Relaxed structures from a DFT study of these cases:
- O in place of one Si atom in the top plane of the Si-terminated PtSi(011) surface; axes b < a < c
- O in place of one Si atom 3.1 Å below the Si-terminated PtSi(011) surface; axes b < a < c
- O in place of one Si atom 5.1 Å below the Si-terminated PtSi(011) surface; axes b < a < c

They can include metastable forms, forms that only their symmetry keeps from distorting, and reference structures, such as a clean host or a free molecule. Many lattices were held, and may come from another functional. Learned potentials proposed many of the starting structures, and made any amorphous part.

A slab (1 O, 32 Pt and 31 Si atoms), relaxed in rev-vdW-DF2 with the first 20 atoms held:
64
Lattice="8.9815 0 0 -1.863 8.7861 0 0 0 24.9" pbc="T T F"
Si 0.197 2.176 5.5
Si 5.962 3.749 5.5
Si 3.756 6.569 5.5
Si 0.54 8.143 5.5
Pt 2.426 1.629 6.359
Pt 6.959 1.682 6.359
Pt 5.985 6.022 6.359
Pt 1.537 6.075 6.359
Pt -0.69 4.241 6.709
Pt 3.758 4.189 6.709
Pt -1.664 8.582 6.709
Pt 2.869 8.634 6.709
Si 4.755 2.121 7.567
Si 1.539 3.695 7.567
Si -0.667 6.514 7.567
Si 5.098 8.088 7.567
Si 1.659 0.991 8.597
Si 7.425 2.565 8.597
Si 5.218 5.384 8.597
Si 2.002 6.958 8.597
Pt 3.854 0.466 9.537
Pt 8.399 0.519 9.507
Pt 2.968 4.912 9.514
Pt 7.421 4.861 9.522
Pt 5.188 3.036 9.787
Pt 0.726 3.073 9.809
Pt -0.211 7.432 9.758
Pt 4.288 7.466 9.789
Si 6.165 0.949 10.636
Si 0.748 5.355 10.641
Si 6.544 6.966 10.631
Si 2.965 2.56 10.651
Si 6.592 4.24 11.728
Si 3.391 5.841 11.738
Si -0.15 1.408 11.757
Si 1.186 8.639 11.767
Pt -1.051 8.093 12.531
Pt -0.191 3.706 12.642
Pt 4.364 3.757 12.593
Pt 3.414 8.13 12.641
Pt 2.101 1.914 12.801
Pt 6.61 1.863 12.814
Pt 1.185 6.272 12.844
Pt 5.686 6.315 12.794
Si 4.343 1.458 13.691
Si 2.078 4.136 13.741
Si -1.056 5.874 13.698
Si 5.833 8.588 13.752
Si 7.954 3.179 14.925
Si 4.708 4.796 14.86
Si 2.472 7.563 14.897
Pt 4.735 7.16 15.438
Pt 5.602 2.641 15.523
Pt 0.249 6.976 15.45
Pt 6.962 5.215 15.706
Pt 3.37 0.891 15.778
Pt 7.881 0.945 15.775
Pt 1.195 2.695 15.798
Pt 2.488 5.208 15.796
Si 1.054 0.254 16.332
Si 5.679 0.349 16.611
Si 0.188 4.836 16.712
Si 3.514 3.176 16.755
O -0.595 7.887 17.435

A slab (1 O, 32 Pt and 31 Si atoms), relaxed in rev-vdW-DF2 with the first 20 atoms held:
64
Lattice="8.9815 0 0 -1.863 8.7861 0 0 0 24.9" pbc="T T F"
Si 0.197 2.176 5.5
Si 5.962 3.749 5.5
Si 3.756 6.569 5.5
Si 0.54 8.143 5.5
Pt 2.426 1.629 6.359
Pt 6.959 1.682 6.359
Pt 5.985 6.022 6.359
Pt 1.537 6.075 6.359
Pt -0.69 4.241 6.709
Pt 3.758 4.189 6.709
Pt -1.664 8.582 6.709
Pt 2.869 8.634 6.709
Si 4.755 2.121 7.567
Si 1.539 3.695 7.567
Si -0.667 6.514 7.567
Si 5.098 8.088 7.567
Si 1.659 0.991 8.597
Si 7.425 2.565 8.597
Si 5.218 5.384 8.597
Si 2.002 6.958 8.597
Pt 3.855 0.465 9.52
Pt 8.401 0.523 9.525
Pt 2.976 4.902 9.491
Pt 7.424 4.856 9.5
Pt 5.195 3.041 9.795
Pt 0.724 3.071 9.81
Pt -0.23 7.438 9.798
Pt 4.283 7.472 9.787
Si 6.163 0.954 10.635
Si 2.973 2.561 10.635
Si 0.742 5.343 10.599
Si 6.534 6.962 10.618
Si 6.624 4.249 11.731
Si 3.421 5.827 11.717
Si -0.142 1.408 11.769
Si 1.207 8.641 11.753
Pt 4.393 3.768 12.615
Pt 3.426 8.114 12.634
Pt -0.166 3.706 12.669
Pt -0.994 8.171 12.709
Pt 2.147 1.933 12.793
Pt 6.607 1.886 12.804
Pt 1.212 6.268 12.751
Pt 5.723 6.334 12.777
Si 4.378 1.454 13.726
Si 2.112 4.176 13.718
Si -1.031 5.859 13.687
Si 5.73 8.59 13.735
Si 4.758 4.755 14.906
Si 2.528 7.517 14.895
Si 7.961 3.179 14.987
Si 1.104 0.228 15.238
Pt 0.296 6.947 15.463
Pt 4.786 7.118 15.468
Pt 1.269 2.646 15.591
Pt 5.629 2.606 15.591
Pt 7.03 5.235 15.716
Pt 3.448 0.811 15.828
Pt 7.898 0.921 15.764
Pt 2.517 5.204 15.805
Si 5.751 0.28 16.655
Si 3.453 3.131 16.681
Si 0.257 4.886 16.815
O 0.084 4.57 18.328

A slab (1 O, 32 Pt and 31 Si atoms), relaxed in rev-vdW-DF2 with the first 20 atoms held:
64
Lattice="8.9815 0 0 -1.863 8.7861 0 0 0 24.9" pbc="T T F"
Si 0.197 2.176 5.5
Si 5.962 3.749 5.5
Si 3.756 6.569 5.5
Si 0.54 8.143 5.5
Pt 2.426 1.629 6.359
Pt 6.959 1.682 6.359
Pt 5.985 6.022 6.359
Pt 1.537 6.075 6.359
Pt -0.69 4.241 6.709
Pt 3.758 4.189 6.709
Pt -1.664 8.582 6.709
Pt 2.869 8.634 6.709
Si 4.755 2.121 7.567
Si 1.539 3.695 7.567
Si -0.667 6.514 7.567
Si 5.098 8.088 7.567
Si 1.659 0.991 8.597
Si 7.425 2.565 8.597
Si 5.218 5.384 8.597
Si 2.002 6.958 8.597
Pt 3.854 0.465 9.541
Pt 8.397 0.521 9.514
Pt 2.975 4.909 9.516
Pt 7.416 4.863 9.521
Pt 5.186 3.037 9.795
Pt 0.724 3.071 9.803
Pt -0.214 7.435 9.755
Pt 4.289 7.466 9.796
Si 6.161 0.953 10.63
Si 0.744 5.347 10.622
Si 6.546 6.973 10.636
Si 2.963 2.561 10.662
Si 6.599 4.25 11.737
Si 3.404 5.836 11.741
Si -0.153 1.417 11.764
Si 1.178 8.645 11.774
Pt -1.069 8.096 12.54
Pt -0.174 3.705 12.634
Pt 4.365 3.767 12.634
Pt 3.419 8.132 12.629
Pt 2.112 1.909 12.812
Pt 6.585 1.895 12.797
Pt 1.199 6.279 12.792
Pt 5.688 6.325 12.806
Si 4.34 1.45 13.727
Si 2.086 4.156 13.748
Si -1.031 5.873 13.688
Si 5.78 8.622 13.712
Si 7.955 3.156 14.93
Si 4.755 4.807 14.905
Si 2.493 7.576 14.892
Pt 5.647 2.665 15.537
Pt 0.219 7.005 15.49
Pt 1.212 2.701 15.615
Pt 4.799 7.162 15.556
Pt 3.383 0.809 15.773
Pt 7.953 0.861 15.769
Pt 2.557 5.277 15.796
Pt 6.996 5.286 15.76
Si 5.693 0.387 16.603
Si 0.281 4.801 16.636
Si 3.415 3.099 16.661
Si 7.23 7.726 16.685
O 7.172 7.701 18.245

A slab (1 O, 32 Pt and 31 Si atoms), relaxed in rev-vdW-DF2 with the first 20 atoms held:
64
Lattice="8.9815 0 0 -1.863 8.7861 0 0 0 24.9" pbc="T T F"
Si 0.197 2.176 5.5
Si 5.962 3.749 5.5
Si 3.756 6.569 5.5
Si 0.54 8.143 5.5
Pt 2.426 1.629 6.359
Pt 6.959 1.682 6.359
Pt 5.985 6.022 6.359
Pt 1.537 6.075 6.359
Pt -0.69 4.241 6.709
Pt 3.758 4.189 6.709
Pt -1.664 8.582 6.709
Pt 2.869 8.634 6.709
Si 4.755 2.121 7.567
Si 1.539 3.695 7.567
Si -0.667 6.514 7.567
Si 5.098 8.088 7.567
Si 1.659 0.991 8.597
Si 7.425 2.565 8.597
Si 5.218 5.384 8.597
Si 2.002 6.958 8.597
Pt 3.855 0.47 9.543
Pt 8.395 0.523 9.515
Pt 2.974 4.908 9.507
Pt 7.42 4.861 9.525
Pt -0.213 7.438 9.745
Pt 5.191 3.037 9.788
Pt 0.724 3.069 9.81
Pt 4.286 7.47 9.794
Si 6.16 0.951 10.64
Si 0.742 5.35 10.616
Si 6.543 6.97 10.63
Si 2.966 2.564 10.657
Si 6.596 4.251 11.74
Si 3.404 5.844 11.736
Si -0.158 1.427 11.765
Si 1.194 8.647 11.776
Pt -1.052 8.108 12.517
Pt 4.362 3.76 12.606
Pt -0.197 3.713 12.668
Pt 3.416 8.134 12.662
Pt 2.105 1.918 12.806
Pt 6.592 1.882 12.808
Pt 1.19 6.268 12.784
Pt 5.695 6.328 12.797
Si 4.333 1.457 13.729
Si 2.08 4.152 13.736
Si -1.039 5.916 13.705
Si 5.843 8.619 13.751
Si 4.738 4.807 14.864
Si 2.477 7.587 14.905
Si 7.942 3.18 14.958
Pt 4.758 7.179 15.437
Pt 5.602 2.642 15.544
Pt 0.229 7.062 15.47
Pt 1.214 2.719 15.711
Pt 6.988 5.267 15.725
Pt 7.958 0.932 15.779
Pt 2.519 5.258 15.776
Pt 3.392 0.865 15.85
Si 1.094 0.188 16.606
Si 5.75 0.354 16.605
Si 0.23 4.91 16.644
Si 3.466 3.183 16.728
O 0.986 0.154 18.17

A slab (1 O, 32 Pt and 31 Si atoms), relaxed in rev-vdW-DF2 with the first 20 atoms held:
64
Lattice="8.9815 0 0 -1.863 8.7861 0 0 0 24.9" pbc="T T F"
Si 0.197 2.176 5.5
Si 5.962 3.749 5.5
Si 3.756 6.569 5.5
Si 0.54 8.143 5.5
Pt 2.426 1.629 6.359
Pt 6.959 1.682 6.359
Pt 5.985 6.022 6.359
Pt 1.537 6.075 6.359
Pt -0.69 4.241 6.709
Pt 3.758 4.189 6.709
Pt -1.664 8.582 6.709
Pt 2.869 8.634 6.709
Si 4.755 2.121 7.567
Si 1.539 3.695 7.567
Si -0.667 6.514 7.567
Si 5.098 8.088 7.567
Si 1.659 0.991 8.597
Si 7.425 2.565 8.597
Si 5.218 5.384 8.597
Si 2.002 6.958 8.597
Pt 3.855 0.472 9.542
Pt 8.394 0.525 9.521
Pt 2.98 4.903 9.502
Pt 7.416 4.861 9.524
Pt -0.215 7.439 9.743
Pt 5.196 3.032 9.799
Pt 0.721 3.069 9.804
Pt 4.284 7.475 9.795
Si 2.965 2.563 10.648
Si 0.742 5.348 10.6
Si 6.541 6.969 10.632
Si 6.163 0.953 10.661
Si 6.596 4.241 11.74
Si 3.41 5.842 11.727
Si -0.161 1.42 11.773
Si 1.187 8.655 11.775
Pt -1.057 8.101 12.516
Pt 4.369 3.759 12.621
Pt 3.41 8.135 12.646
Pt -0.202 3.703 12.667
Pt 2.105 1.93 12.793
Pt 1.19 6.264 12.755
Pt 5.689 6.321 12.803
Pt 6.592 1.865 12.851
Si 4.322 1.463 13.75
Si 2.095 4.174 13.713
Si -1.04 5.903 13.692
Si 5.838 8.606 13.76
Si 4.749 4.805 14.877
Si 2.511 7.599 14.9
Si 7.943 3.199 14.968
Pt 0.256 7.053 15.413
Pt 4.786 7.182 15.467
Pt 1.241 2.742 15.61
Pt 5.634 2.665 15.61
Pt 6.999 5.277 15.732
Pt 7.963 0.949 15.801
Pt 2.526 5.284 15.767
Pt 3.455 0.885 15.865
Si 1.127 0.209 16.428
Si 5.787 0.352 16.634
Si 0.249 4.935 16.642
Si 3.463 3.222 16.737
O 1.854 0.469 17.829

A slab (1 O, 32 Pt and 31 Si atoms), relaxed in rev-vdW-DF2 with the first 20 atoms held:
64
Lattice="8.9815 0 0 -1.863 8.7861 0 0 0 24.9" pbc="T T F"
Si 0.197 2.176 5.5
Si 5.962 3.749 5.5
Si 3.756 6.569 5.5
Si 0.54 8.143 5.5
Pt 2.426 1.629 6.359
Pt 6.959 1.682 6.359
Pt 5.985 6.022 6.359
Pt 1.537 6.075 6.359
Pt -0.69 4.241 6.709
Pt 3.758 4.189 6.709
Pt -1.664 8.582 6.709
Pt 2.869 8.634 6.709
Si 4.755 2.121 7.567
Si 1.539 3.695 7.567
Si -0.667 6.514 7.567
Si 5.098 8.088 7.567
Si 1.659 0.991 8.597
Si 7.425 2.565 8.597
Si 5.218 5.384 8.597
Si 2.002 6.958 8.597
Pt 3.893 0.435 9.381
Pt 2.935 4.941 9.44
Pt 7.422 4.847 9.503
Pt 8.379 0.562 9.57
Pt 5.172 3.026 9.793
Pt -0.236 7.458 9.815
Pt 4.318 7.48 9.788
Pt 0.777 3.041 9.884
Si 6.073 0.938 10.716
Si 0.7 5.328 10.654
Si 6.528 6.958 10.683
Si 3.018 2.625 10.76
Si 6.586 4.252 11.718
Si 3.349 5.893 11.653
Si 1.078 8.523 11.677
O 2.865 1.4 11.906
Si -0.25 1.459 11.851
Pt 4.314 3.93 12.458
Pt 3.283 8.058 12.56
Pt -0.253 3.769 12.669
Pt -1.188 8.1 12.65
Pt 6.501 1.845 12.864
Pt 1.142 6.239 12.866
Pt 5.687 6.32 12.866
Pt 1.552 1.804 13.573
Si 2.17 4.078 13.6
Si -1.094 5.839 13.781
Si 5.477 8.567 13.757
Si 4.628 4.711 14.788
Si 2.343 7.62 14.806
Si 7.793 3.123 14.943
Si 0.952 0.266 15.228
Pt 5.508 2.604 15.578
Pt 4.597 7.041 15.594
Pt 2.343 5.21 15.686
Pt 0.13 6.955 15.667
Pt 3.243 0.856 15.779
Pt 6.81 5.253 15.824
Pt 7.693 0.81 15.891
Pt 0.95 2.695 16.042
Si 3.334 3.147 16.524
Si 5.425 0.303 16.615
Si 0.055 4.765 16.762
Si 6.754 7.474 16.907

A slab (1 O, 32 Pt and 31 Si atoms), relaxed in rev-vdW-DF2 with the first 20 atoms held:
64
Lattice="8.9815 0 0 -1.863 8.7861 0 0 0 24.9" pbc="T T F"
Si 0.197 2.176 5.5
Si 5.962 3.749 5.5
Si 3.756 6.569 5.5
Si 0.54 8.143 5.5
Pt 2.426 1.629 6.359
Pt 6.959 1.682 6.359
Pt 5.985 6.022 6.359
Pt 1.537 6.075 6.359
Pt -0.69 4.241 6.709
Pt 3.758 4.189 6.709
Pt -1.664 8.582 6.709
Pt 2.869 8.634 6.709
Si 4.755 2.121 7.567
Si 1.539 3.695 7.567
Si -0.667 6.514 7.567
Si 5.098 8.088 7.567
Si 1.659 0.991 8.597
Si 7.425 2.565 8.597
Si 5.218 5.384 8.597
Si 2.002 6.958 8.597
Pt 3.888 0.509 9.45
Pt 7.39 4.839 9.528
Pt 2.944 4.892 9.525
Pt 8.393 0.543 9.607
Pt 4.291 7.435 9.654
Pt 5.158 3.043 9.812
Pt 0.735 3.076 9.768
Pt -0.235 7.466 9.755
Si 6.119 0.963 10.629
Si 0.708 5.385 10.587
Si 6.527 6.989 10.623
Si 2.959 2.443 10.671
Si 6.469 4.264 11.734
Si 3.318 5.848 11.735
Si -0.223 1.417 11.839
Pt 3.536 8.158 12.258
Pt -0.253 3.806 12.485
Pt 4.233 3.806 12.609
Pt 1.103 6.367 12.724
Pt 6.562 1.921 12.829
Pt 1.989 2.02 12.766
Pt 5.671 6.385 12.779
Pt -1.055 8.256 12.939
Si 3.27 0.051 12.968
Si 1.992 4.262 13.639
Si -1.086 5.896 13.661
Si 5.422 8.603 13.798
O 3.866 0.01 14.514
Si 7.843 3.144 14.723
Si 4.543 4.86 14.816
Si 0.922 0.306 15.278
Pt 5.587 2.865 15.523
Pt 1.06 2.647 15.645
Pt 4.518 7.084 15.63
Pt 6.889 5.311 15.693
Pt 2.255 5.299 15.763
Si 2.18 7.77 15.818
Pt 7.562 0.87 15.949
Si 3.369 2.945 16.338
Pt -0.068 7.033 16.256
Si 0.048 4.635 16.668
Si 6.572 7.524 16.841
Pt 2.9 0.767 17.005
Si 5.283 1.034 16.956

A slab (1 O, 32 Pt and 31 Si atoms), relaxed in rev-vdW-DF2 with the first 20 atoms held:
64
Lattice="8.9815 0 0 -1.863 8.7861 0 0 0 24.9" pbc="T T F"
Si 0.197 2.176 5.5
Si 5.962 3.749 5.5
Si 3.756 6.569 5.5
Si 0.54 8.143 5.5
Pt 2.426 1.629 6.359
Pt 6.959 1.682 6.359
Pt 5.985 6.022 6.359
Pt 1.537 6.075 6.359
Pt -0.69 4.241 6.709
Pt 3.758 4.189 6.709
Pt -1.664 8.582 6.709
Pt 2.869 8.634 6.709
Si 4.755 2.121 7.567
Si 1.539 3.695 7.567
Si -0.667 6.514 7.567
Si 5.098 8.088 7.567
Si 1.659 0.991 8.597
Si 7.425 2.565 8.597
Si 5.218 5.384 8.597
Si 2.002 6.958 8.597
Pt 3.927 0.446 9.27
Pt 8.404 0.567 9.541
Pt 7.413 4.834 9.511
Pt 2.94 4.948 9.5
Pt -0.26 7.445 9.713
Pt 5.143 3.056 9.794
Pt 4.331 7.468 9.823
Pt 0.808 3.084 9.862
Si 6.127 0.968 10.611
Si 0.721 5.427 10.641
Si 6.572 6.991 10.701
Si 2.965 2.524 10.881
O 3.129 0.893 11.165
Si 6.537 4.286 11.705
Si 3.324 5.969 11.717
Si -0.116 1.531 11.766
Pt -0.231 3.806 12.628
Pt 4.266 3.843 12.56
Pt 3.455 8.229 12.629
Pt -1.127 8.269 12.635
Pt 6.565 1.971 12.777
Pt 1.167 6.423 12.787
Pt 5.657 6.287 12.862
Pt 2.012 2.089 13.2
Si 4.312 1.478 13.652
Si 2.018 4.36 13.718
Si -1.043 5.957 13.689
Si 5.647 8.626 13.673
Si 2.422 7.655 14.813
Si 1.118 0.48 14.911
Si 7.896 3.255 14.907
Si 4.658 4.833 14.889
Pt 5.598 2.706 15.555
Pt 0.177 7.117 15.587
Pt 4.709 7.184 15.575
Pt 7.839 0.941 15.77
Pt 3.368 0.977 15.812
Pt 2.418 5.337 15.804
Pt 6.914 5.368 15.766
Pt 1.12 2.802 15.854
Si 5.586 0.407 16.699
Si 6.951 7.653 16.735
Si 3.42 3.262 16.77
Si 0.141 4.867 16.768

A slab (1 O, 32 Pt and 31 Si atoms), relaxed in rev-vdW-DF2 with the first 20 atoms held:
64
Lattice="8.9815 0 0 -1.863 8.7861 0 0 0 24.9" pbc="T T F"
Si 0.197 2.176 5.5
Si 5.962 3.749 5.5
Si 3.756 6.569 5.5
Si 0.54 8.143 5.5
Pt 2.426 1.629 6.359
Pt 6.959 1.682 6.359
Pt 5.985 6.022 6.359
Pt 1.537 6.075 6.359
Pt -0.69 4.241 6.709
Pt 3.758 4.189 6.709
Pt -1.664 8.582 6.709
Pt 2.869 8.634 6.709
Si 4.755 2.121 7.567
Si 1.539 3.695 7.567
Si -0.667 6.514 7.567
Si 5.098 8.088 7.567
Si 1.659 0.991 8.597
Si 7.425 2.565 8.597
Si 5.218 5.384 8.597
Si 2.002 6.958 8.597
Pt 3.893 0.539 9.415
Pt 8.391 0.523 9.509
Pt 2.969 4.879 9.497
Pt 7.407 4.876 9.491
Pt -0.192 7.468 9.748
Pt 5.207 3.026 9.817
Pt 0.705 3.121 9.767
Pt 4.266 7.448 9.763
Si 2.948 2.478 10.582
Si 6.56 6.97 10.623
Si 6.122 0.904 10.668
Si 0.749 5.419 10.651
Si -0.152 1.391 11.706
Si 6.598 4.215 11.695
Si 3.389 5.797 11.7
O 3.678 0.519 12.605
Pt -0.214 3.705 12.563
Pt 4.375 3.739 12.631
Pt 3.552 7.982 12.591
Pt -1.085 8.147 12.631
Pt 1.993 1.997 12.706
Pt 5.716 6.22 12.788
Pt 6.655 1.834 12.853
Pt 1.256 6.19 12.864
Si 4.411 1.533 13.707
Si 2.126 4.136 13.717
Si -1.001 5.857 13.665
Si 5.712 8.5 13.703
Si 1.26 0.343 14.842
Si 8.008 3.122 14.89
Si 4.796 4.699 14.905
Si 2.598 7.504 14.86
Pt 1.31 2.654 15.597
Pt 0.314 6.988 15.571
Pt 4.884 7.036 15.614
Pt 5.744 2.584 15.66
Pt 3.507 0.833 15.778
Pt 7.978 0.814 15.781
Pt 2.551 5.216 15.799
Pt 7.062 5.221 15.768
Si 5.739 0.281 16.738
Si 0.315 4.715 16.73
Si 7.121 7.536 16.721
Si 3.528 3.13 16.769
